Relaxed crystal structures

GdRu3B2 (P6/mmm), relaxed in PBE:
{"group": "P6/mmm", "cell": {"a": 5.525, "c": 3.022}, "sites": [["Gd", "1a", 0, 0, 0], ["Ru", "3g", 0.5, 0, 0.5], ["B", "2c", "1/3", "2/3", 0]]}

GdB2C2 (P4/mbm), relaxed in PBE:
{"group": "P4/mbm", "cell": {"a": 5.361, "c": 3.666}, "sites": [["Gd", "2a", 0, 0, 0], ["B", "4h", 0.3628, 0.8628, 0.5], ["C", "4h", 0.1616, 0.6616, 0.5]]}

Ru2B3 (P63/mmc), relaxed in PBE:
{"group": "P6_3/mmc", "cell": {"a": 2.916, "c": 12.825}, "sites": [["Ru", "4f", "1/3", "2/3", 0.14], ["B", "4f", "1/3", "2/3", 0.9696], ["B", "2d", "1/3", "2/3", 0.75]]}

Nb2RuB2 (P4/mnc), relaxed in PBE:
{"group": "P4/mnc", "cell": {"a": 5.921, "c": 6.814}, "sites": [["Nb", "8h", 0.1871, 0.6667, 0], ["Ru", "4e", 0, 0, 0.221], ["B", "8g", 0.3883, 0.8883, 0.25]]}

TaRuB (Pmma), relaxed in PBE:
{"group": "Pmma", "cell": {"a": 10.853, "b": 3.207, "c": 6.343}, "sites": [["Ta", "2e", 0.25, 0, 0.144], ["Ta", "4i", 0.0441, 0, 0.7774], ["Ru", "2f", 0.25, 0.5, 0.798], ["Ru", "4j", 0.1251, 0.5, 0.4261], ["B", "4j", 0.0842, 0.5, 0.05], ["B", "2e", 0.25, 0, 0.5502]]}

Ta5RuB4 (P4/m), relaxed in PBE:
{"group": "P4/m", "cell": {"a": 6.085, "c": 3.323}, "sites": [["Ru", "1a", 0, 0, 0], ["Ta", "1c", 0.5, 0.5, 0], ["Ta", "4k", 0.1741, 0.6777, 0.5], ["B", "4j", 0.3895, 0.8894, 0]]}

Ta4RuB4 (Immm), relaxed in PBE:
{"group": "Immm", "cell": {"a": 3.295, "b": 20.392, "c": 3.124}, "sites": [["Ru", "2a", 0, 0, 0], ["Ta", "4g", 0, 0.4197, 0], ["Ta", "4h", 0, 0.2952, 0.5], ["B", "4g", 0, 0.1184, 0], ["B", "4h", 0, 0.1679, 0.5]]}

Ta5RuB4 (Pmm2), relaxed in PBE:
{"group": "Pmm2", "cell": {"a": 3.293, "b": 3.147, "c": 11.886}, "sites": [["Ru", "1a", 0, 0, 0], ["Ta", "1d", 0.5, 0.5, 0.1415], ["B", "1a", 0, 0, 0.2059], ["B", "1b", 0, 0.5, 0.2913], ["Ta", "1c", 0.5, 0, 0.3546], ["Ta", "1b", 0, 0.5, 0.5088], ["B", "1c", 0.5, 0, 0.5714], ["B", "1d", 0.5, 0.5, 0.6591], ["Ta", "1a", 0, 0, 0.7229], ["Ta", "1d", 0.5, 0.5, 0.8742]]}

WRuB4 (P-6m2), relaxed in PBE:
{"group": "P-6m2", "cell": {"a": 2.923, "c": 7.518}, "sites": [["W", "1c", "1/3", "2/3", 0], ["Ru", "1f", "2/3", "1/3", 0.5], ["B", "2h", "1/3", "2/3", 0.2993], ["B", "2i", "2/3", "1/3", 0.2089]]}

WRuB4 (Pmmn), relaxed in PBE:
{"group": "Pmmn", "origin": 2, "cell": {"a": 2.895, "b": 7.547, "c": 5.082}, "sites": [["W", "2a", 0.25, 0.25, 0.0904], ["Ru", "2b", 0.25, 0.75, 0.4227], ["B", "4e", 0.25, 0.5448, 0.0818], ["B", "4e", 0.25, 0.4542, 0.413]]}

GdOs2B2 (Fddd), relaxed in PBE:
{"group": "Fddd", "origin": 2, "cell": {"a": 6.704, "b": 8.985, "c": 9.866}, "sites": [["Gd", "8a", 0.125, 0.125, 0.125], ["Os", "16g", 0.125, 0.125, 0.4868], ["B", "16f", 0.125, 0.4356, 0.125]]}

Ta5RuB4 (Pmm2), relaxed in PBE:
{"group": "Pmm2", "cell": {"a": 3.301, "b": 3.148, "c": 23.68}, "sites": [["Ru", "1a", 0, 0, 0], ["Ta", "1d", 0.5, 0.5, 0.0714], ["B", "1a", 0, 0, 0.1031], ["B", "1b", 0, 0.5, 0.1463], ["Ta", "1c", 0.5, 0, 0.1777], ["Ta", "1b", 0, 0.5, 0.2552], ["B", "1c", 0.5, 0, 0.2866], ["B", "1d", 0.5, 0.5, 0.3306], ["Ta", "1a", 0, 0, 0.3621], ["Ta", "1d", 0.5, 0.5, 0.4393], ["B", "1a", 0, 0, 0.4711], ["B", "1b", 0, 0.5, 0.5147], ["Ta", "1c", 0.5, 0, 0.5466], ["Ta", "1b", 0, 0.5, 0.6235], ["B", "1c", 0.5, 0, 0.6555], ["B", "1d", 0.5, 0.5, 0.699], ["Ta", "1a", 0, 0, 0.7311], ["Ta", "1d", 0.5, 0.5, 0.8075], ["Ru", "1a", 0, 0, 0.8723], ["Ta", "1d", 0.5, 0.5, 0.9386]]}

Ta5RuB4 (Pmmn), relaxed in PBE:
{"group": "Pmmn", "origin": 1, "cell": {"a": 3.286, "b": 3.15, "c": 23.771}, "sites": [["Ta", "2a", 0, 0, 0.9639], ["Ru", "2a", 0, 0, 0.1005], ["Ta", "2a", 0, 0, 0.8288], ["B", "2a", 0, 0, 0.2032], ["B", "2b", 0, 0.5, 0.2459], ["Ta", "2b", 0, 0.5, 0.7224], ["Ta", "2b", 0, 0.5, 0.3549], ["B", "2b", 0, 0.5, 0.6137], ["B", "2a", 0, 0, 0.57], ["Ta", "2a", 0, 0, 0.4614]]}
